Relaxed point defects in SrFSGe (R-3m)

Each is one defect in a periodic cell, named by the atoms that it adds and removes. Nearby atoms may have rearranged, and its site needn't be the most stable one. Unless it was free, the lattice is the bulk crystal's, which may come from another functional.

Sr in place of one F atom (F13Ge14S14Sr15, charge -1), relaxed in r2SCAN:
56
Lattice="-10.5043 -3.6388 0 -8.4034 7.2776 0 -2.1009 -1.2129 -11.7747" pbc="T T T"
F -10.45 -3.601 -10.911
F -16.783 -0.022 -10.944
F -12.598 -0.007 -10.899
F -8.417 0.006 -10.883
F -4.247 0.067 -10.906
F -14.747 3.591 -10.895
F -10.438 3.562 -10.912
Sr -12.592 -2.393 -10.061
Sr -18.83 1.179 -10.093
Sr -12.649 4.822 -10.136
Sr -8.403 -2.416 -10.013
Sr -14.699 1.173 -10.037
Sr -10.507 1.214 -10.007
Sr -6.32 1.208 -10.028
S -10.487 6.031 -8.76
S -16.784 2.408 -8.454
S -12.622 2.444 -8.455
S -14.702 -1.232 -8.434
S -10.501 -1.203 -8.43
S -6.271 -1.231 -8.444
S -8.39 2.426 -8.427
Ge -10.524 6.033 -6.562
Ge -6.27 -1.223 -6.2
Ge -14.846 -1.05 -6.2
Ge -10.501 -1.115 -6.191
Ge -12.549 2.345 -6.212
Ge -8.267 2.31 -6.186
Ge -16.77 2.618 -6.22
Ge -10.426 -3.475 -5.623
Ge -4.341 0.211 -5.576
Ge -10.396 3.403 -5.602
Ge -8.337 -0.064 -5.491
Ge -12.686 -0.013 -5.529
Ge -14.597 3.663 -5.52
Ge -6.384 3.843 -5.53
Sr -10.518 6.042 -3.839
S -10.349 -3.53 -3.298
S -12.606 -0.018 -3.288
S -10.546 3.411 -3.252
S -14.74 3.617 -3.279
S -6.316 3.631 -3.286
S -8.405 -0.014 -3.249
S -4.408 0.055 -3.229
Sr -14.708 1.191 -1.67
Sr -8.365 -2.408 -1.587
Sr -10.506 1.141 -1.588
Sr -6.361 1.241 -1.575
Sr -2.143 1.358 -1.534
Sr -12.766 4.738 -1.533
Sr -8.272 4.754 -1.537
F -16.76 2.416 -0.777
F -4.256 2.461 -0.751
F -10.503 -1.221 -0.748
F -6.33 -1.207 -0.722
F -12.632 2.35 -0.747
F -8.422 2.376 -0.726

Sr in place of one F atom (F13Ge14S14Sr15, charge -3), relaxed in r2SCAN:
56
Lattice="-10.5043 -3.6388 0 -8.4034 7.2776 0 -2.1009 -1.2129 -11.7747" pbc="T T T"
F -10.468 -3.576 -10.904
F -16.817 -0.016 -10.935
F -12.619 -0.018 -10.888
F -8.411 0.027 -10.924
F -4.231 0.061 -10.922
F -10.458 3.548 -10.9
F -14.815 3.565 -10.896
Sr -12.686 4.763 -10.121
Sr -12.601 -2.416 -9.993
Sr -8.427 -2.403 -10.004
Sr -18.888 1.2 -10.029
Sr -14.757 1.188 -9.993
Sr -10.524 1.19 -10.012
Sr -6.3 1.201 -10.038
S -10.623 5.999 -8.69
S -6.307 -1.243 -8.476
S -8.395 2.367 -8.458
S -14.712 -1.216 -8.434
S -10.51 -1.208 -8.39
S -12.628 2.401 -8.436
S -16.846 2.458 -8.398
Ge -9.861 5.417 -6.652
Ge -6.243 -1.213 -6.196
Ge -10.231 -0.805 -6.156
Ge -12.868 2.064 -6.19
Ge -8.436 2.823 -6.238
Ge -14.824 -1.404 -6.146
Ge -16.955 2.769 -6.114
Ge -4.059 -0.2 -5.794
Ge -10.585 -3.13 -5.557
Ge -10.806 3.226 -5.577
Ge -14.75 3.685 -5.561
Ge -6.296 3.944 -5.593
Ge -12.631 -0.337 -5.541
Ge -8.156 0.396 -5.506
Sr -10.408 6.055 -3.952
S -12.61 0.014 -3.283
S -8.423 0.048 -3.252
S -4.355 0.004 -3.343
S -14.732 3.641 -3.278
S -6.343 3.654 -3.301
S -10.303 -3.495 -3.177
S -10.534 3.446 -3.238
Sr -14.73 1.208 -1.681
Sr -6.306 1.241 -1.651
Sr -8.33 -2.342 -1.586
Sr -10.515 1.157 -1.574
Sr -2.111 1.345 -1.556
Sr -12.74 4.759 -1.557
Sr -8.267 4.783 -1.526
F -4.226 2.458 -0.768
F -10.491 -1.187 -0.704
F -6.293 -1.168 -0.725
F -16.756 2.434 -0.72
F -12.655 2.352 -0.728
F -8.391 2.382 -0.726

Sr in place of one F atom (F13Ge14S14Sr15, charge +2, atomic moments summing to 0.2 μB), loosely relaxed in r2SCAN:
56
Lattice="-10.5043 -3.6388 0 -8.4034 7.2776 0 -2.1009 -1.2129 -11.7747" pbc="T T T"
F -14.678 3.647 -10.964
F -10.491 -3.625 -10.884
F -16.795 -0.019 -10.924
F -12.597 -0.003 -10.889
F -8.425 0.004 -10.876
F -4.227 -0.049 -10.941
F -10.543 3.661 -10.944
Sr -12.59 -2.395 -10.059
Sr -18.848 1.198 -10.088
Sr -14.705 1.179 -10.061
Sr -12.657 4.827 -10.08
Sr -8.415 -2.412 -10.025
Sr -10.521 1.221 -10.018
Sr -6.328 1.204 -10.042
S -10.502 6.039 -8.585
S -14.705 -1.235 -8.452
S -16.792 2.412 -8.452
S -10.509 -1.202 -8.424
S -6.305 -1.228 -8.434
S -12.643 2.437 -8.45
S -8.404 2.436 -8.441
Ge -10.463 6.075 -6.442
Ge -14.685 -1.152 -6.24
Ge -6.329 -1.219 -6.221
Ge -10.464 -1.132 -6.214
Ge -16.713 2.431 -6.242
Ge -12.604 2.398 -6.237
Ge -8.313 2.408 -6.229
Ge -10.372 -3.545 -5.607
Ge -4.334 0.085 -5.603
Ge -10.484 3.493 -5.613
Ge -12.611 0.001 -5.509
Ge -8.4 0.018 -5.462
Ge -14.687 3.651 -5.506
Ge -6.294 3.661 -5.516
Sr -10.505 6.064 -3.695
S -10.313 -3.503 -3.308
S -12.591 0.071 -3.287
S -4.421 0.101 -3.303
S -10.514 3.402 -3.313
S -14.825 3.596 -3.288
S -6.26 3.572 -3.294
S -8.407 0 -3.244
Sr -8.382 -2.381 -1.554
Sr -14.711 1.194 -1.638
Sr -10.486 1.167 -1.564
Sr -2.134 1.443 -1.562
Sr -12.826 4.704 -1.587
Sr -8.198 4.743 -1.565
Sr -6.363 1.214 -1.549
F -10.522 -1.203 -0.755
F -16.772 2.416 -0.779
F -12.627 2.386 -0.775
F -4.234 2.44 -0.764
F -6.316 -1.225 -0.747
F -8.401 2.425 -0.742

Ge in place of one S atom (F14Ge15S13Sr14, charge -2), loosely relaxed in r2SCAN:
56
Lattice="-10.5043 -3.6388 0 -8.4034 7.2776 0 -2.1009 -1.2129 -11.7747" pbc="T T T"
F -10.545 3.498 -11.06
F -16.793 -0.095 -10.974
F -12.63 -0.037 -10.953
F -14.766 3.543 -11.016
F -10.488 -3.724 -10.898
F -8.401 -0.056 -10.945
F -4.237 -0.073 -10.948
Sr -18.872 1.077 -10.157
Sr -12.707 4.701 -10.19
Sr -8.416 -2.481 -10.08
Sr -14.721 1.098 -10.105
Sr -10.543 1.135 -10.075
Sr -6.301 1.132 -10.094
Sr -12.617 -2.704 -9.974
S -6.318 -1.277 -8.469
S -12.688 2.283 -8.467
S -8.357 2.273 -8.487
S -16.81 2.365 -8.471
S -14.696 -1.325 -8.445
S -10.529 -1.321 -8.428
Ge -10.577 5.397 -8.244
Ge -8.386 2.717 -6.265
Ge -14.655 -0.953 -6.219
Ge -6.196 -1.003 -6.231
Ge -10.377 -0.95 -6.199
Ge -2.01 -0.698 -6.197
Ge -16.742 2.659 -6.234
Ge -12.475 2.692 -6.245
Ge -10.466 4.161 -6.06
Ge -12.537 0.244 -5.551
Ge -8.303 0.28 -5.556
Ge -14.631 3.843 -5.564
Ge -6.272 3.884 -5.572
Ge -10.426 -3.329 -5.453
Ge -4.148 0.298 -5.471
S -12.637 -0.08 -3.315
S -8.428 -0.063 -3.324
S -4.281 -0.031 -3.251
S -10.557 3.51 -3.317
S -14.783 3.594 -3.333
S -6.325 3.584 -3.34
S -10.473 -3.644 -3.227
Sr -12.587 4.733 -1.769
Sr -8.511 4.737 -1.772
Sr -14.732 1.158 -1.713
Sr -10.529 1.186 -1.683
Sr -6.35 1.17 -1.663
Sr -2.121 1.167 -1.666
Sr -8.405 -2.449 -1.627
F -10.558 6.043 -0.857
F -6.356 -1.235 -0.782
F -12.685 2.333 -0.807
F -8.394 2.308 -0.789
F -16.764 2.385 -0.83
F -4.234 2.39 -0.81
F -10.507 -1.306 -0.704

Ge in place of one S atom (F14Ge15S13Sr14, charge -4), loosely relaxed in r2SCAN:
56
Lattice="-10.5043 -3.6388 0 -8.4034 7.2776 0 -2.1009 -1.2129 -11.7747" pbc="T T T"
F -16.892 -0.012 -11.018
F -12.584 -0.045 -10.992
F -8.388 -0.032 -10.979
F -14.723 3.619 -11
F -10.508 3.575 -11.027
F -10.554 -3.674 -10.912
F -4.151 -0.089 -10.927
Sr -18.945 1.172 -10.098
Sr -14.776 1.183 -10.119
Sr -10.512 1.177 -10.088
Sr -6.343 1.195 -10.064
Sr -12.638 4.747 -10.113
Sr -12.62 -2.496 -9.966
Sr -8.402 -2.432 -10.044
S -14.774 -1.166 -8.605
S -6.259 -1.229 -8.472
S -12.675 2.294 -8.53
S -16.848 2.42 -8.493
S -8.439 2.403 -8.456
S -10.459 -1.206 -8.437
Ge -10.67 5.517 -7.893
Ge -12.658 -3.313 -6.657
Ge -14.511 -1.506 -6.306
Ge -6.057 -1.186 -6.165
Ge -10.288 -0.791 -6.165
Ge -16.916 2.526 -6.187
Ge -12.675 2.459 -6.247
Ge -8.493 2.775 -6.152
Ge -10.824 4.037 -5.769
Ge -6.198 3.742 -5.652
Ge -10.468 -3.198 -5.594
Ge -12.6 0.069 -5.6
Ge -8.154 0.347 -5.591
Ge -14.796 3.672 -5.623
Ge -3.647 -1.095 -5.359
S -10.547 -3.637 -3.332
S -12.622 -0.052 -3.305
S -8.412 -0.053 -3.322
S -10.508 3.535 -3.28
S -14.747 3.607 -3.326
S -6.311 3.574 -3.33
S -4.206 -0.094 -3.192
Sr -8.433 4.793 -1.78
Sr -8.441 -2.452 -1.688
Sr -14.745 1.167 -1.746
Sr -10.506 1.168 -1.713
Sr -6.299 1.151 -1.718
Sr -2.118 1.157 -1.67
Sr -12.593 4.77 -1.717
F -12.668 2.341 -0.801
F -16.833 2.428 -0.825
F -8.369 2.365 -0.789
F -4.191 2.408 -0.773
F -10.467 6.016 -0.788
F -10.504 -1.263 -0.739
F -6.392 -1.281 -0.745

Ge in place of one S atom (F14Ge15S13Sr14, charge -1, atomic moments summing to 0.5 μB), loosely relaxed in r2SCAN:
56
Lattice="-10.5043 -3.6388 0 -8.4034 7.2776 0 -2.1009 -1.2129 -11.7747" pbc="T T T"
F -10.475 -3.677 -10.972
F -16.735 -0.064 -10.993
F -4.241 -0.026 -10.994
F -10.484 3.543 -11.035
F -14.734 3.586 -10.985
F -12.603 -0.056 -10.936
F -8.41 -0.021 -10.95
Sr -18.797 1.104 -10.201
Sr -12.664 4.801 -10.184
Sr -12.615 -2.553 -10.094
Sr -8.414 -2.457 -10.086
Sr -14.678 1.151 -10.089
Sr -10.511 1.168 -10.08
Sr -6.293 1.165 -10.1
S -14.689 -1.288 -8.462
S -10.531 -1.296 -8.451
S -6.311 -1.25 -8.474
S -8.373 2.331 -8.477
S -16.772 2.391 -8.477
S -12.607 2.401 -8.471
Ge -10.401 5.696 -8.428
Ge -8.411 2.614 -6.255
Ge -14.7 -1.067 -6.225
Ge -10.479 -1.041 -6.217
Ge -6.27 -1.041 -6.238
Ge -16.822 2.583 -6.24
Ge -12.588 2.615 -6.236
Ge -10.478 6.25 -6.199
Ge -12.62 0.172 -5.564
Ge -8.398 0.18 -5.55
Ge -14.741 3.808 -5.572
Ge -6.321 3.8 -5.563
Ge -10.543 -3.465 -5.486
Ge -4.182 0.161 -5.472
Ge -10.526 3.862 -5.513
S -12.6 -0.046 -3.325
S -8.422 -0.03 -3.314
S -10.519 3.545 -3.268
S -14.723 3.606 -3.335
S -6.32 3.603 -3.327
S -10.48 -3.646 -3.25
S -4.282 -0.029 -3.234
Sr -8.385 -2.44 -1.674
Sr -14.694 1.169 -1.726
Sr -10.516 1.152 -1.652
Sr -6.342 1.2 -1.659
Sr -2.129 1.181 -1.697
Sr -12.623 4.799 -1.693
Sr -8.417 4.805 -1.705
F -16.755 2.378 -0.873
F -10.53 6.027 -0.859
F -10.511 -1.253 -0.788
F -6.321 -1.229 -0.795
F -12.608 2.38 -0.811
F -8.427 2.359 -0.8
F -4.236 2.414 -0.822

Ge in place of one S atom (F14Ge15S13Sr14, charge -3, atomic moments summing to 0.5 μB), loosely relaxed in r2SCAN:
56
Lattice="-10.5043 -3.6388 0 -8.4034 7.2776 0 -2.1009 -1.2129 -11.7747" pbc="T T T"
F -16.843 0.001 -11.05
F -12.579 -0.029 -10.994
F -8.388 -0.02 -10.988
F -10.473 3.619 -11.013
F -14.682 3.658 -10.988
F -10.568 -3.689 -10.919
F -4.081 -0.1 -10.906
Sr -18.876 1.143 -10.141
Sr -14.743 1.224 -10.13
Sr -10.497 1.19 -10.102
Sr -6.307 1.192 -10.071
Sr -12.566 4.774 -10.1
Sr -12.603 -2.433 -9.984
Sr -8.37 -2.422 -10.043
S -14.76 -1.122 -8.61
S -10.445 -1.197 -8.457
S -6.193 -1.231 -8.465
S -12.633 2.345 -8.521
S -16.84 2.431 -8.496
S -8.405 2.374 -8.483
Ge -10.377 5.486 -7.809
Ge -2.321 0.27 -6.592
Ge -14.622 -1.497 -6.315
Ge -6.184 -1.215 -6.159
Ge -10.376 -0.876 -6.185
Ge -12.768 2.426 -6.247
Ge -17.001 2.483 -6.198
Ge -8.531 2.67 -6.187
Ge -6.281 3.7 -5.657
Ge -10.866 3.92 -5.685
Ge -10.584 -3.278 -5.589
Ge -12.676 0.03 -5.608
Ge -8.262 0.264 -5.573
Ge -14.897 3.647 -5.606
Ge -3.813 -1.14 -5.236
S -10.46 3.597 -3.369
S -10.53 -3.621 -3.316
S -12.596 -0.043 -3.321
S -8.401 -0.038 -3.305
S -14.715 3.632 -3.32
S -6.297 3.583 -3.338
S -4.176 -0.034 -3.196
Sr -14.717 1.177 -1.772
Sr -8.391 4.826 -1.774
Sr -8.42 -2.442 -1.683
Sr -10.5 1.197 -1.728
Sr -6.297 1.174 -1.713
Sr -2.077 1.183 -1.652
Sr -12.58 4.81 -1.707
F -16.816 2.416 -0.855
F -6.352 -1.274 -0.755
F -10.492 -1.205 -0.752
F -12.608 2.4 -0.837
F -8.399 2.413 -0.813
F -4.163 2.393 -0.775
F -10.458 6.003 -0.786

Ge in place of one S atom (F14Ge15S13Sr14, charge -5, atomic moments summing to 0.5 μB), loosely relaxed in r2SCAN:
56
Lattice="-10.5043 -3.6388 0 -8.4034 7.2776 0 -2.1009 -1.2129 -11.7747" pbc="T T T"
F -4.231 -0.052 -10.974
F -16.903 -0.024 -11.016
F -12.596 -0.035 -10.978
F -8.396 -0.048 -10.987
F -14.759 3.596 -11.006
F -10.517 3.558 -11.037
F -10.544 -3.681 -10.918
Sr -18.96 1.162 -10.095
Sr -14.777 1.178 -10.102
Sr -10.521 1.178 -10.08
Sr -6.35 1.177 -10.074
Sr -12.669 4.772 -10.129
Sr -8.427 -2.446 -10.041
Sr -12.635 -2.539 -9.942
S -14.787 -1.179 -8.602
S -6.293 -1.252 -8.487
S -12.679 2.325 -8.53
S -16.862 2.403 -8.484
S -8.429 2.388 -8.473
S -10.472 -1.197 -8.437
Ge -10.675 5.645 -8.037
Ge -12.65 -3.281 -6.623
Ge -14.468 -1.46 -6.296
Ge -6.044 -1.189 -6.158
Ge -16.844 2.493 -6.169
Ge -12.535 2.529 -6.235
Ge -10.298 -0.818 -6.144
Ge -8.456 2.748 -6.146
Ge -10.673 4.173 -5.829
Ge -6.153 3.703 -5.659
Ge -10.442 -3.243 -5.593
Ge -12.574 0.129 -5.612
Ge -8.159 0.326 -5.591
Ge -14.709 3.647 -5.629
Ge -3.64 -1.102 -5.373
S -10.551 -3.641 -3.314
S -8.431 -0.058 -3.305
S -12.63 -0.041 -3.309
S -14.763 3.605 -3.319
S -6.326 3.567 -3.332
S -4.215 -0.099 -3.204
S -10.544 3.513 -3.174
Sr -8.46 4.777 -1.774
Sr -8.45 -2.455 -1.684
Sr -6.311 1.137 -1.725
Sr -14.758 1.167 -1.745
Sr -10.514 1.161 -1.686
Sr -2.136 1.167 -1.692
Sr -12.605 4.759 -1.718
F -12.708 2.312 -0.774
F -8.352 2.342 -0.774
F -16.838 2.419 -0.82
F -4.224 2.416 -0.791
F -10.485 6.04 -0.788
F -10.52 -1.286 -0.719
F -6.408 -1.278 -0.744

Ge in place of one F atom (F13Ge15S14Sr14, charge +3), loosely relaxed in r2SCAN:
56
Lattice="-10.5043 -3.6388 0 -8.4034 7.2776 0 -2.1009 -1.2129 -11.7747" pbc="T T T"
F -4.21 -0.047 -11.034
F -10.565 3.644 -11.025
F -14.685 3.667 -11.026
F -10.546 -3.64 -10.903
F -16.807 -0.016 -10.897
F -12.58 0.046 -10.896
F -8.385 -0.047 -10.878
Sr -18.903 1.203 -10.052
Sr -12.639 4.854 -10.105
Sr -12.591 -2.399 -10.049
Sr -8.424 -2.442 -10.01
Sr -14.702 1.186 -10.022
Sr -10.504 1.197 -9.998
Sr -6.328 1.205 -10.009
S -10.542 6.05 -8.519
S -14.682 -1.254 -8.431
S -10.508 -1.235 -8.39
S -6.286 -1.238 -8.414
S -16.827 2.39 -8.432
S -8.427 2.437 -8.404
S -12.618 2.489 -8.443
Ge -10.454 6.088 -6.333
Ge -14.639 -1.16 -6.22
Ge -10.447 -1.152 -6.18
Ge -6.278 -1.208 -6.201
Ge -16.731 2.414 -6.223
Ge -8.323 2.426 -6.192
Ge -12.589 2.452 -6.231
Ge -10.492 -3.626 -5.65
Ge -4.17 0.014 -5.654
Ge -10.48 3.671 -5.655
Ge -8.377 0.017 -5.46
Ge -12.573 0.053 -5.528
Ge -6.261 3.626 -5.522
Ge -14.717 3.655 -5.518
S -10.782 -3.795 -3.302
S -3.956 -0.167 -3.301
S -12.519 0.343 -3.313
S -6.081 3.374 -3.31
S -15.066 3.543 -3.313
S -10.516 3.944 -3.304
S -8.406 -0.002 -3.233
Ge -10.513 6.062 -2.477
Sr -8.56 -2.409 -1.572
Sr -12.635 -1.93 -1.621
Sr -6.257 1.068 -1.553
Sr -14.718 1.199 -1.6
Sr -10.418 1.329 -1.569
Sr -13.044 4.584 -1.619
Sr -7.983 4.598 -1.607
F -6.428 -1.297 -0.768
F -10.526 -1.075 -0.786
F -16.763 2.433 -0.778
F -12.625 2.361 -0.766
F -8.286 2.353 -0.756
F -4.259 2.454 -0.761

Ge in place of one F atom (F13Ge15S14Sr14, charge -1), loosely relaxed in r2SCAN:
56
Lattice="-10.5043 -3.6388 0 -8.4034 7.2776 0 -2.1009 -1.2129 -11.7747" pbc="T T T"
F -10.595 -3.648 -10.978
F -16.879 -0.06 -10.967
F -12.556 0.031 -10.97
F -4.152 0.175 -11.042
F -10.431 3.676 -11.036
F -8.344 -0.041 -10.945
F -15.103 3.383 -10.866
Sr -12.582 -2.396 -10.113
Sr -18.927 1.226 -10.107
Sr -6.293 1.181 -10.124
Sr -10.493 1.267 -10.14
Sr -12.594 4.925 -10.108
Sr -8.461 -2.42 -10.023
Sr -14.747 1.102 -10.044
S -8.377 2.414 -8.555
S -12.646 2.481 -8.611
S -6.28 -1.219 -8.456
S -10.532 -1.131 -8.483
S -16.867 2.373 -8.475
S -10.529 6.084 -8.51
S -14.689 -1.319 -8.443
Ge -12.37 2.483 -6.364
Ge -16.703 2.389 -6.256
Ge -8.372 2.452 -6.31
Ge -10.328 5.893 -6.267
Ge -14.581 -1.25 -6.202
Ge -10.388 -1.211 -6.248
Ge -6.159 -1.248 -6.202
Ge -12.513 0.073 -5.653
Ge -10.425 -3.658 -5.589
Ge -8.301 0.02 -5.58
Ge -14.606 3.557 -5.649
Ge -6.236 3.573 -5.616
Ge -4.001 -0.088 -5.452
Ge -10.414 3.55 -5.201
S -10.639 -3.637 -3.368
S -12.513 0.378 -3.423
S -6.2 3.414 -3.378
S -15.051 3.493 -3.441
S -8.391 0.056 -3.332
S -4.034 -0.245 -3.101
S -10.658 4.15 -2.258
Sr -12.549 -1.963 -1.782
Sr -8.597 -2.383 -1.726
Sr -14.75 1.149 -1.712
Sr -8.04 4.843 -1.71
Sr -6.211 1.08 -1.633
Sr -10.407 1.398 -1.643
Sr -13.303 4.492 -1.462
Ge -10.911 6.148 -1.362
F -10.481 -1.019 -0.863
F -4.219 2.477 -0.872
F -6.612 -1.216 -0.753
F -8.198 2.387 -0.829
F -16.658 2.515 -0.835
F -12.737 2.154 -0.742

Ge in place of one F atom (F13Ge15S14Sr14, charge -3), relaxed in r2SCAN:
56
Lattice="-10.5043 -3.6388 0 -8.4034 7.2776 0 -2.1009 -1.2129 -11.7747" pbc="T T T"
F -14.882 -1.609 -11.509
F -8.878 2.601 -11.335
F -10.544 -3.65 -11.059
F -8.442 -0.203 -11.007
F -12.572 0.026 -10.969
F -16.897 0.225 -10.974
F -14.859 3.495 -10.813
Sr -12.786 -2.551 -10.296
Sr -19.118 1.232 -10.26
Sr -6.614 1.475 -10.277
Sr -8.508 -2.545 -10.16
Sr -14.723 1.003 -10.171
Sr -10.46 1.089 -10.179
Sr -12.983 4.724 -9.423
S -10.657 -1.333 -8.611
S -14.822 -1.415 -8.505
S -6.668 -0.931 -8.454
S -12.585 2.129 -8.453
S -16.839 2.303 -8.543
S -8.599 2.536 -8.418
S -10.603 6.049 -8.404
Ge -10.44 -1.327 -6.373
Ge -14.653 -1.226 -6.297
Ge -16.866 2.491 -6.306
Ge -6.271 -1.142 -6.233
Ge -12.527 2.446 -6.223
Ge -8.354 2.474 -6.216
Ge -10.303 6.168 -6.174
Ge -12.536 0.007 -5.669
Ge -8.435 0.016 -5.603
Ge -14.713 3.644 -5.593
Ge -6.238 3.682 -5.627
Ge -4.115 -0.007 -5.514
Ge -10.45 3.72 -5.474
Ge -10.416 -3.559 -5.119
S -8.562 -0.077 -3.377
S -12.612 0.127 -3.44
S -6.069 3.465 -3.414
S -14.659 3.716 -3.353
S -4.18 -0.026 -3.28
S -10.447 3.641 -3.244
S -8.957 6.92 -2.33
Sr -8.611 -2.568 -1.777
Sr -6.369 1.002 -1.727
Sr -10.589 1.21 -1.662
Sr -14.66 1.264 -1.664
Sr -12.832 -1.999 -1.608
Sr -8.031 4.414 -1.61
Sr -12.477 4.908 -1.516
F -16.635 2.44 -0.966
F -6.322 -1.341 -0.871
F -10.389 -1.086 -0.928
F -8.438 2.085 -0.892
F -12.614 2.479 -0.867
F -4.544 2.465 -0.93
Ge -9.685 6.488 -0.116

Ge in place of one F atom (F13Ge15S14Sr14, charge -2, atomic moments summing to 0.4 μB), relaxed in r2SCAN:
56
Lattice="-10.5043 -3.6388 0 -8.4034 7.2776 0 -2.1009 -1.2129 -11.7747" pbc="T T T"
F -14.873 -1.602 -11.508
F -8.857 2.61 -11.327
F -10.578 -3.664 -11.06
F -8.426 -0.217 -11.02
F -12.554 0.042 -10.971
F -16.877 0.229 -10.969
F -14.788 3.566 -10.858
Sr -12.772 -2.476 -10.279
Sr -6.602 1.476 -10.271
Sr -8.516 -2.546 -10.171
Sr -14.705 1.01 -10.175
Sr -10.424 1.079 -10.167
Sr -19.051 1.222 -10.225
Sr -13.043 4.699 -9.326
S -10.641 -1.343 -8.596
S -14.822 -1.399 -8.505
S -12.562 2.1 -8.452
S -16.796 2.325 -8.548
S -10.621 6.055 -8.467
S -6.707 -0.915 -8.44
S -8.583 2.541 -8.408
Ge -10.452 -1.345 -6.36
Ge -14.676 -1.226 -6.297
Ge -16.876 2.491 -6.309
Ge -6.297 -1.148 -6.226
Ge -12.537 2.415 -6.222
Ge -8.369 2.459 -6.205
Ge -10.331 6.153 -6.224
Ge -12.554 -0.015 -5.664
Ge -8.454 0.004 -5.593
Ge -14.725 3.629 -5.613
Ge -6.26 3.676 -5.628
Ge -4.136 -0.011 -5.538
Ge -10.467 3.707 -5.484
Ge -10.45 -3.589 -5.162
S -8.562 -0.071 -3.368
S -12.599 0.182 -3.441
S -6.028 3.45 -3.422
S -14.695 3.695 -3.37
S -4.148 -0.025 -3.294
S -10.42 3.679 -3.244
S -8.987 6.902 -2.173
Sr -8.589 -2.545 -1.779
Sr -6.361 0.998 -1.737
Sr -10.572 1.224 -1.665
Sr -14.661 1.262 -1.653
Sr -12.834 -1.943 -1.637
Sr -7.974 4.391 -1.622
Sr -12.556 4.867 -1.609
F -16.641 2.452 -0.951
F -6.346 -1.368 -0.891
F -10.401 -1.091 -0.927
F -8.425 2.098 -0.887
F -12.612 2.493 -0.873
F -4.537 2.455 -0.926
Ge -9.708 6.472 -0.077

S in place of one Sr atom (F14Ge14S15Sr13, charge -2), loosely relaxed in r2SCAN:
56
Lattice="-10.5043 -3.6388 0 -8.4034 7.2776 0 -2.1009 -1.2129 -11.7747" pbc="T T T"
F -14.698 -2.244 -11.323
F -15.834 2.91 -11.294
F -9.95 3.368 -11.079
F -10.529 -3.632 -10.923
F -16.842 0.005 -10.908
F -12.53 -0.04 -10.89
F -8.519 0.055 -10.949
Sr -8.425 -2.456 -10.184
Sr -6.348 1.252 -10.192
Sr -12.634 -2.451 -10.083
Sr -14.708 1.105 -10.092
Sr -18.875 1.269 -10.085
Sr -10.529 1.263 -10.074
S -5.532 -1.633 -9.991
S -10.52 -1.227 -8.455
S -12.642 2.511 -8.486
S -10.585 5.988 -8.456
S -14.754 -1.309 -8.388
S -6.656 -1.007 -8.362
S -16.74 2.458 -8.394
S -8.393 2.476 -8.413
Ge -12.465 2.366 -6.307
Ge -10.355 6.016 -6.278
Ge -14.599 -1.252 -6.185
Ge -10.378 -1.262 -6.24
Ge -6.111 -1.283 -6.16
Ge -16.678 2.395 -6.189
Ge -8.28 2.406 -6.206
Ge -10.41 -3.682 -5.496
Ge -12.514 -0.053 -5.523
Ge -8.304 -0.041 -5.548
Ge -4.05 -0.035 -5.473
Ge -14.571 3.544 -5.506
Ge -10.428 3.594 -5.499
Ge -6.215 3.612 -5.477
S -10.52 -3.605 -3.273
S -12.616 -0.074 -3.294
S -8.394 -0.047 -3.333
S -4.215 -0.027 -3.251
S -14.581 3.635 -3.278
S -10.528 3.58 -3.272
S -6.305 3.72 -3.257
Sr -8.31 -2.462 -1.654
Sr -6.372 1.258 -1.663
Sr -10.491 1.087 -1.622
Sr -14.645 1.226 -1.59
Sr -8.431 4.866 -1.608
Sr -2.139 1.199 -1.525
Sr -12.569 4.86 -1.508
F -6.363 -1.076 -0.886
F -8.496 2.368 -0.855
F -4.38 2.439 -0.897
F -10.478 6.06 -0.89
F -10.32 -1.31 -0.846
F -12.454 2.257 -0.825
F -16.725 2.491 -0.847

S in place of one Sr atom (F14Ge14S15Sr13, charge -4), relaxed in r2SCAN:
56
Lattice="-10.5043 -3.6388 0 -8.4034 7.2776 0 -2.1009 -1.2129 -11.7747" pbc="T T T"
F -14.7 -2.351 -11.354
S -12.641 4.95 -11.436
F -15.765 3.015 -11.336
F -9.529 3.084 -11.28
F -10.432 -3.616 -10.768
F -12.595 -0.106 -10.783
F -16.821 -0.006 -10.813
F -8.468 0.051 -10.806
Sr -8.283 -2.418 -10.055
Sr -18.919 1.222 -10.05
Sr -14.692 1.193 -10.1
Sr -6.291 1.177 -10.114
Sr -12.667 -2.565 -10.034
Sr -10.564 1.282 -10.048
S -6.123 -1.266 -8.453
S -12.642 2.573 -8.46
S -14.741 -1.221 -8.377
S -10.501 -1.219 -8.427
S -16.757 2.428 -8.37
S -8.374 2.408 -8.374
S -10.489 6.003 -8.236
Ge -6.282 -1.208 -6.271
Ge -12.597 2.425 -6.273
Ge -14.705 -1.228 -6.159
Ge -10.492 -1.227 -6.196
Ge -16.78 2.431 -6.153
Ge -8.407 2.425 -6.155
Ge -10.481 6.056 -6.029
Ge -12.638 -0.013 -5.491
Ge -8.417 -0.014 -5.477
Ge -14.694 3.644 -5.466
Ge -10.481 -3.632 -5.387
Ge -4.268 0.003 -5.418
Ge -10.547 3.583 -5.404
Ge -6.338 3.648 -5.433
S -12.712 -0.133 -3.265
S -8.402 -0.023 -3.261
S -10.154 -3.394 -3.217
S -4.591 0.203 -3.244
S -10.508 3.203 -3.229
S -14.512 3.634 -3.242
S -6.405 3.83 -3.213
F -10.516 6.064 -2.683
Sr -2.133 1.022 -1.655
Sr -12.418 4.977 -1.636
Sr -8.622 4.99 -1.612
Sr -8.116 -2.38 -1.496
Sr -10.586 0.92 -1.508
Sr -14.697 1.219 -1.513
Sr -6.506 1.418 -1.529
F -12.526 2.139 -0.762
F -4.477 2.496 -0.785
F -10.189 -1.343 -0.714
F -6.345 -0.901 -0.731
F -8.657 2.239 -0.731
F -16.595 2.61 -0.744
